Relaxed structures: Im-3m Ta(100) on P63/mmc InGaO3(10-12)

4 cells of Ta(100) on 1 of InGaO3(10-12), with [001] along [1-210]; the film is strained by +1.2% and +0.8% in the plane and −1.3% along its normal. The learned potential PET-MAD placed the film on the substrate, for up to three pairs of terminations. DFT then relaxed up to 6 Å on each side of the interface, with the rest of the substrate held and the rest of the film rigid, and the same atoms of each slab alone.

The interface (14 Ga, 14 In, 42 O and 28 Ta atoms), relaxed in r2SCAN+rVV10:
98
Lattice="3.3215 0 0 0 13.3323 0 0 0 43.2" pbc="T T F"
O 1.643 6.358 7.084
O 1.664 2.352 7.37
O 3.318 10.963 7.856
Ga 0.003 2.117 8.03
In 3.307 5.934 8.128
In 1.659 12.188 8.509
O 3.321 0.28 8.683
Ga 0 9.484 8.976
O 1.665 5.364 9.648
O 3.319 7.758 9.55
O 0.001 3.117 9.67
O 1.662 10.02 9.733
Ga 1.662 3.62 10.47
O 1.662 12.451 10.658
In 1.659 7.049 10.92
In 0.001 0.505 10.951
O 1.663 1.823 11.36
Ga 1.661 10.677 11.512
O 1.66 4.423 12.248
O 0 6.609 12.242
O 1.661 8.874 12.206
O 0.001 11.049 12.305
O 0 0.339 13.136
Ga 0 4.827 13.115
In 1.661 1.701 13.548
In 0 8.367 13.548
O 0 3.063 13.959
Ga 0 11.907 13.98
O 0 5.655 14.845
O 0 10.143 14.824
O 1.661 12.321 14.845
O 1.661 7.832 14.866
O 1.661 1.58 15.731
Ga 1.661 6.069 15.71
In 0 2.942 16.143
In 1.661 9.608 16.143
O 1.661 4.305 16.554
Ga 1.661 13.148 16.575
O 0 0.23 17.44
O 1.661 6.896 17.44
O 1.661 11.385 17.419
O 0 9.074 17.461
O 0 2.821 18.326
Ga 0 7.31 18.305
In 1.661 4.184 18.738
In 0 10.85 18.738
O 0 5.546 19.149
Ga 0 1.057 19.17
O 1.661 1.445 20.027
O 0 12.629 19.992
O 0.001 8.12 20.053
O 1.661 10.32 20.082
O 1.661 4.062 20.918
Ga 1.661 8.559 20.939
In 0 5.462 21.293
In 1.661 12.139 21.302
Ga 1.662 2.277 21.732
O 1.66 6.788 21.791
O 1.662 0.514 22.624
O 0.001 2.6 22.57
O 0.001 11.618 22.601
O 1.658 9.275 22.713
O 0 5.277 23.438
Ga 3.316 10.034 23.52
In 0.002 0.085 23.983
In 1.659 6.751 23.993
Ga 0.002 3.619 24.164
O 1.663 2.905 24.722
O 1.671 10.936 24.898
O 0.005 8.964 25.045
Ta 1.666 9.334 26.276
Ta 1.669 12.258 26.377
Ta 1.667 2.518 26.703
Ta 1.668 5.98 26.804
Ta 0.007 0.806 28.145
Ta 0.007 4.19 28.168
Ta 0.007 7.638 28.183
Ta 0.008 10.868 28.176
Ta 1.668 2.498 29.782
Ta 1.668 5.873 29.805
Ta 1.668 9.237 29.799
Ta 1.669 12.564 29.794
Ta 0.008 0.872 31.425
Ta 0.008 4.205 31.425
Ta 0.008 7.538 31.425
Ta 0.008 10.871 31.425
Ta 1.668 2.537 33.077
Ta 1.668 5.87 33.077
Ta 1.668 9.203 33.077
Ta 1.668 12.536 33.077
Ta 0.004 0.869 34.733
Ta 0.004 4.202 34.733
Ta 0.004 7.535 34.733
Ta 0.004 10.868 34.733
Ta 1.663 2.537 36.146
Ta 1.663 5.87 36.146
Ta 1.663 9.203 36.146
Ta 1.663 12.536 36.146

The slab of P63/mmc InGaO3(10-12) alone (14 Ga, 14 In and 42 O atoms), relaxed in r2SCAN+rVV10:
70
Lattice="3.3215 0 0 0 13.3323 0 0 0 32" pbc="T T F"
O 1.643 6.358 6.938
O 1.664 2.352 7.223
O 3.318 10.963 7.71
Ga 0.003 2.117 7.884
In 3.307 5.934 7.982
In 1.659 12.188 8.363
O 3.321 0.28 8.537
Ga 0 9.484 8.83
O 3.319 7.758 9.404
O 0.001 3.117 9.524
O 1.665 5.364 9.502
O 1.662 10.02 9.587
Ga 1.662 3.62 10.324
O 1.662 12.451 10.511
In 0.001 0.505 10.804
In 1.659 7.049 10.774
O 1.663 1.823 11.213
Ga 1.661 10.677 11.366
O 1.66 4.423 12.101
O 0 6.609 12.096
O 1.661 8.874 12.06
O 0.001 11.049 12.159
O 0 0.339 12.99
Ga 0 4.827 12.969
In 1.661 1.701 13.401
In 0 8.367 13.401
O 0 3.063 13.813
Ga 0 11.907 13.834
O 0 5.655 14.699
O 1.661 7.832 14.72
O 0 10.143 14.678
O 1.661 12.321 14.699
O 1.661 1.58 15.585
Ga 1.661 6.069 15.564
In 0 2.942 15.996
In 1.661 9.608 15.996
O 1.661 4.305 16.407
Ga 1.661 13.148 16.429
O 0 0.23 17.294
O 1.661 6.896 17.294
O 0 9.074 17.315
O 1.661 11.385 17.273
O 0 2.821 18.18
Ga 0 7.31 18.159
In 1.661 4.184 18.591
In 0 10.85 18.591
Ga 0 1.057 19.024
O 0 5.546 19.002
O 0 8.165 19.831
O 1.661 1.465 19.887
O 1.661 10.34 19.926
O 0 12.612 19.89
Ga 1.661 8.536 20.626
O 1.661 4.055 20.785
In 0 5.379 21.191
In 1.661 12.161 21.219
O 1.661 6.769 21.488
Ga 1.661 2.26 21.677
O 1.661 9.215 22.389
O 1.661 0.52 22.471
O 0 2.763 22.48
O 0 11.46 22.585
Ga 0 9.731 23.15
O 0 5.597 23.456
In 1.661 7.023 23.641
In 3.32 13.258 24.015
Ga 0 3.774 24.115
O 0 8.252 24.259
O 1.661 3.546 24.775
O 1.659 12.84 25.046

The strained slab of Im-3m Ta(100) alone (28 Ta atoms), relaxed in r2SCAN+rVV10:
28
Lattice="3.3215 0 0 0 13.3323 0 0 0 23.04" pbc="T T F"
Ta 1.677 2.492 6.784
Ta 1.677 5.825 6.784
Ta 1.677 9.159 6.784
Ta 1.677 12.49 6.784
Ta 0.017 0.825 8.207
Ta 0.017 4.158 8.208
Ta 0.017 7.491 8.207
Ta 0.016 10.824 8.208
Ta 1.678 2.491 9.839
Ta 1.678 5.825 9.839
Ta 1.678 9.157 9.84
Ta 1.678 12.492 9.84
Ta 0.018 0.825 11.518
Ta 0.018 4.158 11.518
Ta 0.018 7.491 11.518
Ta 0.018 10.824 11.518
Ta 1.678 2.491 13.17
Ta 1.678 5.824 13.17
Ta 1.678 9.157 13.17
Ta 1.678 12.49 13.17
Ta 0.014 0.822 14.826
Ta 0.014 4.155 14.826
Ta 0.014 7.488 14.826
Ta 0.014 10.821 14.826
Ta 1.673 2.49 16.238
Ta 1.673 5.823 16.238
Ta 1.673 9.156 16.238
Ta 1.673 12.489 16.238
